Relaxed structures: amorphous Co70B18Fe12

A learned potential made each cell by melting and quenching, and DFT then relaxed it at 0 K.

A cell of the glass, with its volume free (18 B, 70 Co and 12 Fe atoms), relaxed in r2SCAN:
100
Lattice="10.0031 0 0 0 10.0031 0 0 0 10.0031" pbc="T T T"
B 1.938 2.927 0.051
Co 8.626 5.821 0.077
Co 6.554 7.6 0.211
Co 8.651 8.475 0.476
Co 7.888 0.984 0.56
B 6.22 9.751 0.641
Co 0.108 1.986 0.664
Co 2.492 5.746 0.729
B 5.684 3.16 0.909
Fe 3.721 3.824 1.119
B 3.084 9.752 1.144
Co 4.888 1.34 1.291
Co 6.281 5.155 1.251
Co 0.556 9.745 1.289
Co 2.372 1.529 1.505
Co 4.656 8.551 1.6
Co 9.042 4.029 1.719
Co 1.428 3.812 1.898
Co 0.426 6.029 1.966
Co 2.062 7.709 2.005
B 6.094 7.145 2.103
B 6.549 0.718 2.243
Co 7.14 2.737 2.227
Co 4.252 6.206 2.224
Co 8.042 6.579 2.166
Co 7.274 8.905 2.299
Co 8.631 0.913 2.943
Co 9.574 8.343 2.952
Co 5.229 3.929 3.143
B 5.485 1.865 3.2
Co 0.678 1.997 3.162
Co 3.392 2.606 3.202
Co 1.989 9.629 3.176
Co 4.117 0.264 3.305
Fe 2.427 5.314 3.387
B 9.322 6.208 3.685
Co 6.031 6.06 3.782
B 8.851 2.784 3.857
Co 7.831 4.695 3.859
Fe 5.662 8.4 3.857
Fe 3.413 7.693 3.976
B 1.829 3.303 4.097
Co 0.208 4.435 4.064
B 8.247 9.413 4.242
Co 6.536 0.481 4.267
Co 1.013 7.17 4.384
Co 0.342 0.163 4.519
B 4.152 5.65 4.495
Fe 7.819 7.327 4.552
Co 6.906 2.733 4.725
Co 2.477 1.317 5.075
Co 4.718 2.012 5.113
Co 5.454 4.437 5.52
Co 8.503 1.067 5.637
Fe 3.043 4.006 5.577
Co 4.551 9.602 5.592
Co 0.63 2.605 5.684
Co 5.116 7.074 5.733
Fe 2.224 8.971 5.702
Co 9.391 8.595 5.843
Co 8.636 3.667 5.926
Fe 9.397 6.044 5.925
Co 2.7 6.368 5.927
Co 6.982 8.895 6.159
Co 7.11 5.89 6.427
Fe 6.311 1.196 6.737
Co 1.06 4.669 6.948
Fe 0.806 0.579 6.97
B 2.337 2.404 6.961
Co 4.436 2.847 7.246
Co 0.95 7.596 7.195
B 8.533 9.808 7.247
Co 3.388 0.615 7.387
Co 6.696 3.535 7.358
Co 4.497 5.492 7.435
Co 3.663 8.051 7.519
B 5.295 9.469 7.493
Co 5.955 7.572 7.912
Co 8.807 4.547 8.026
B 1.989 9.112 8.033
Fe 8.465 1.822 8.114
Co 8.479 7.496 8.065
B 0.076 6.069 8.22
Co 0.782 2.567 8.331
Co 2.32 6.233 8.43
Co 2.793 4.003 8.461
Co 7.118 9.542 8.685
Co 6.734 5.616 8.76
Co 9.732 9.771 8.911
Co 5.965 1.704 9.034
Co 5.104 4.07 9.204
Co 1.954 0.494 9.427
Co 3.668 2.017 9.389
Co 4.644 9.595 9.374
B 9.254 3.328 9.527
Co 4.467 6.543 9.647
Co 0.731 4.649 9.667
Co 2.742 8.209 9.832
Co 7.385 3.472 9.855
Fe 0.552 7.367 9.874

A cell of the glass, with its volume free (18 B, 70 Co and 12 Fe atoms), relaxed in r2SCAN:
100
Lattice="10.0048 0 0 0 10.0048 0 0 0 10.0048" pbc="T T T"
Fe 4.988 0.705 0.017
Co 9.362 8.838 0.269
Co 9.566 1.201 0.603
Co 6.808 8.947 0.586
B 1.491 1.892 0.769
B 6.326 4.745 0.757
Co 0.204 6.603 0.76
B 3.688 6.668 0.802
Fe 5.966 6.809 0.79
Co 3.886 8.831 1.048
Co 0.18 3.549 1.075
Co 7.003 1.389 1.261
Co 8.321 5.068 1.262
Co 4.461 4.809 1.629
Co 1.217 9.536 1.588
Co 2.375 3.491 1.798
Co 3.084 1.025 1.893
B 1.103 5.21 1.881
Co 8.244 7.34 1.885
Co 4.824 2.367 2.079
Co 2.089 7.271 2.146
Co 6.778 3.502 2.241
B 0.01 8.121 2.426
Co 8.394 9.817 2.382
Co 5.573 9.851 2.442
Fe 8.738 2.474 2.711
Co 4.475 7.125 2.71
Co 0.905 1.585 2.752
Co 6.504 5.625 2.978
Fe 2.625 5.296 3.24
Co 3.16 9.188 3.249
B 8.556 4.773 3.312
Co 0.091 6.267 3.335
Co 6.723 7.922 3.372
Co 0.584 3.945 3.48
B 4.563 5.457 3.787
Co 6.761 1.508 3.893
Co 2.927 2.864 3.904
Co 4.354 1.084 4.08
Co 1.184 8.66 4.121
Co 5.16 3.58 4.221
Co 8.9 8.309 4.276
Co 9.227 0.621 4.471
Co 4.982 8.651 4.522
B 7.256 9.644 4.505
B 9.99 2.488 4.631
Fe 7.392 3.741 4.752
Co 8.07 6.139 4.829
Co 3.082 7.066 4.848
Fe 1.652 1.054 4.887
B 1.459 5.146 4.977
Co 5.613 6.159 5.32
Co 3.477 4.814 5.542
Co 9.528 4.299 5.62
Co 3.189 9.654 5.689
B 6.206 2.314 5.8
Co 1.712 3.252 5.81
Co 0.596 6.753 5.752
Co 5.719 0.318 5.903
Co 6.982 8.152 5.936
Co 4.062 2.262 6.145
B 1.939 8.1 6.107
B 8.911 7.617 6.185
Co 0.221 9.248 6.289
B 7.089 5.181 6.406
Co 9.949 1.875 6.544
Co 7.986 0.55 6.596
Co 4.521 8.008 6.719
Fe 5.458 4.056 7.031
Co 7.735 3.287 7.066
B 4.42 5.852 7.073
Co 8.662 5.931 7.255
Co 2.18 1.458 7.366
Fe 1.068 4.987 7.359
Co 2.66 6.62 7.47
B 9.554 3.588 7.631
Co 6.242 6.666 7.737
Co 4.167 0.314 7.817
Co 6.2 1.725 7.849
Co 3.1 3.98 7.834
Co 2.254 9.012 7.811
Fe 8.363 8.571 7.973
Co 6.151 9.168 8.093
B 8.922 1.931 8.241
B 4.353 2.379 8.221
Co 0.369 7.325 8.265
Co 0.225 0.208 8.465
Co 0.894 2.742 8.92
Co 7.07 4.864 8.903
Co 4.403 7.814 9.059
Co 7.751 0.568 9.196
Co 9.616 4.961 9.216
Fe 4.598 5.32 9.232
Co 8.101 6.879 9.504
Co 2.406 0.495 9.628
Co 8.166 2.981 9.784
Fe 2.03 7.902 9.831
Co 3.272 2.757 9.884
Co 5.628 3.078 9.857
Fe 2.106 5.256 9.916

A cell of the glass, with its volume free (18 B, 70 Co and 12 Fe atoms), relaxed in r2SCAN:
100
Lattice="9.9976 0 0 0 9.9976 0 0 0 9.9976" pbc="T T T"
Co 7.726 6.763 0.058
Co 5.174 6.25 0.197
Co 6.23 1.336 0.351
Fe 3.572 2.63 0.728
Fe 9.611 2.837 0.651
Co 7.945 4.516 0.771
Co 5.562 3.876 1.037
B 9.798 6.868 0.98
B 8.035 0.657 1.104
Fe 2.38 0.473 1.249
Co 3.075 5.007 1.289
Fe 4.727 9.438 1.313
Co 3.457 7.511 1.397
Co 8.601 8.702 1.431
Co 0.002 0.789 1.522
B 6.6 5.768 1.549
Co 1.069 8.509 1.452
Co 0.344 4.995 1.598
B 1.455 6.628 1.945
B 6.762 9.855 1.935
Fe 7.518 2.44 2.03
Co 6.246 7.736 1.995
Co 1.594 2.898 2.197
Co 5.031 1.578 2.343
B 8.896 4.006 2.517
Co 8.418 6.461 2.471
Co 4.87 5.688 2.663
B 3.071 1.706 2.781
B 5.769 3.204 3.136
Co 7.106 4.614 3.111
Co 3.743 3.549 3.241
Fe 8.368 0.485 3.303
Co 1.881 5.205 3.302
Co 3.333 9.787 3.325
Co 2.301 7.64 3.511
Co 0.986 0.258 3.551
Co 9.782 2.538 3.596
Co 9.938 8.047 3.554
Co 5.798 9.772 3.675
Co 4.592 7.825 3.805
Co 7.64 8.369 3.81
Co 9.502 5.059 4.209
Co 7.399 2.671 4.475
Fe 6.403 6.428 4.45
Co 3.644 5.66 4.647
Co 2.662 1.736 4.787
Co 5.06 1.878 4.76
Co 5.496 4.241 4.878
B 8.887 1.399 5.055
Co 1.63 3.834 5.083
Co 1.144 6.582 5.222
Co 8.667 7.02 5.423
Fe 1.683 9.112 5.498
Co 9.248 9.427 5.454
Co 4.173 9.817 5.496
Co 6.936 0.483 5.6
Co 9.308 3.254 5.895
Co 7.587 4.879 5.914
Co 6.008 8.297 5.882
Co 0.753 1.429 5.985
Co 3.532 7.563 6.002
Fe 3.98 3.251 6.496
B 6.938 6.686 6.526
Co 2.697 5.376 6.71
Co 5.12 5.7 6.714
B 4.986 1.234 6.832
Co 6.594 2.84 6.756
Co 0.114 5.185 6.812
B 9.757 7.924 6.852
Co 8.598 1.23 7.104
Co 2.884 0.988 7.216
B 2.666 8.906 7.333
Co 1.766 3.248 7.374
Co 7.987 8.844 7.498
Co 1.436 7.249 7.59
B 8.353 4.299 7.72
Co 4.645 9.145 7.73
Co 0.639 9.653 7.703
Co 8.378 6.453 7.799
Co 6.506 0.711 8.066
Co 9.714 2.902 8.266
B 1.528 5.208 8.306
Co 6.101 7.327 8.261
Co 3.663 6.95 8.357
Co 5.145 2.704 8.623
Co 6.498 4.877 8.556
B 3.107 2.51 8.65
Fe 3.786 4.637 8.876
Co 7.553 2.813 9.111
Co 9.71 7.979 9.242
Co 8.796 0.493 9.293
Co 1.462 1.439 9.262
Co 9.659 5.257 9.278
Co 4.143 0.659 9.381
Fe 2.497 8.834 9.383
B 4.649 8.208 9.62
Co 1.644 3.814 9.788
Fe 6.732 9.014 9.792
Co 1.687 6.44 9.918
B 0.603 9.714 9.87

A cell of the glass, with its volume free (18 B, 70 Co and 12 Fe atoms), relaxed in r2SCAN:
100
Lattice="9.9906 0 0 0 9.9906 0 0 0 9.9906" pbc="T T T"
Fe 9.686 4.601 0.1
Co 2.096 5.083 0.068
Fe 5.56 7.314 0.144
Co 7.125 1.37 0.203
Co 1.165 2.738 0.269
Co 0.016 7.006 0.37
Fe 3.342 1.082 0.494
B 3.377 3.412 0.458
Co 1.437 8.981 0.482
B 5.39 0.823 1.174
Co 4.269 8.984 1.348
Co 2.787 7.118 1.435
Fe 8.903 2.546 1.453
Co 5.1 2.843 1.508
Co 6.103 5.142 1.736
Co 9.229 8.791 1.702
Co 0.785 0.96 1.83
B 7.07 3.252 1.835
Co 6.582 9.216 1.765
B 8.492 0.587 1.938
Fe 7.611 7.147 1.898
Co 3.692 4.906 2.007
Co 8.492 4.908 2.126
Co 2.627 2.599 2.166
Co 0.936 5.686 2.172
B 0.903 7.769 2.223
Co 5.187 7.047 2.607
Co 2.311 9.388 2.641
Co 6.834 1.441 2.701
Co 0.623 3.457 2.704
Co 4.279 0.81 2.931
B 3.497 6.435 3.442
Co 9.325 6.94 3.584
B 6.561 8.059 3.635
Co 6.395 3.598 3.663
Co 8.009 9.555 3.749
Co 9.401 1.523 3.758
Fe 0.313 9.192 3.806
Co 4.006 2.992 3.868
Co 2.348 4.753 3.942
Co 7.101 5.91 3.992
Co 1.743 7.152 4.034
Co 3.891 8.542 4.039
Co 1.85 1.367 4.116
Co 8.654 3.691 4.128
B 0.23 5.13 4.05
B 5.552 1.615 4.318
Co 4.804 5.12 4.377
Co 5.863 9.625 4.835
Co 0.824 3.303 5.123
Co 7.397 1.656 5.167
Co 5.49 7.236 5.306
Co 7.787 7.795 5.338
Co 3.841 1.101 5.439
Co 2.013 9.228 5.423
Co 5.48 3.089 5.735
Co 8.923 5.45 5.726
Co 3.408 6.408 5.712
B 7.537 3.715 5.802
Fe 9.586 0.154 5.88
Co 1.26 5.561 5.919
Co 3.025 3.711 6.017
Co 0.069 7.652 5.988
B 7.507 9.787 5.977
Co 6.538 5.38 6.346
Co 9.161 2.563 6.512
Fe 1.698 1.496 6.616
Fe 4.091 8.811 6.616
Fe 5.76 0.883 6.935
B 4.143 2.365 7.092
B 8.42 8.706 7.076
Co 2.021 7.556 7.287
Co 6.339 8.578 7.277
Co 4.782 4.324 7.514
B 2.083 9.501 7.531
Co 6.855 2.876 7.651
Fe 0.83 3.847 7.702
Co 7.984 6.858 7.665
B 9.911 1.004 7.75
Co 7.971 0.524 7.908
Co 8.431 4.555 7.932
Co 2.749 5.412 7.858
Co 4.929 6.7 7.858
Co 3.67 0.701 8.038
Co 0.235 6.159 8.169
Co 0.061 8.8 8.243
B 6.431 5.269 8.427
Co 2.854 2.989 8.539
Co 1.489 0.834 8.979
Fe 9.024 2.498 8.968
Co 3.359 8.568 9.11
Co 5.09 2.344 9.171
B 1.837 7.092 9.302
Co 5.589 9.74 9.285
B 3.559 6.542 9.488
Co 7.799 8.569 9.53
Co 4.723 4.877 9.77
Co 7.065 3.799 9.918
Co 7.727 6.059 9.855
Co 9.386 0.377 9.963
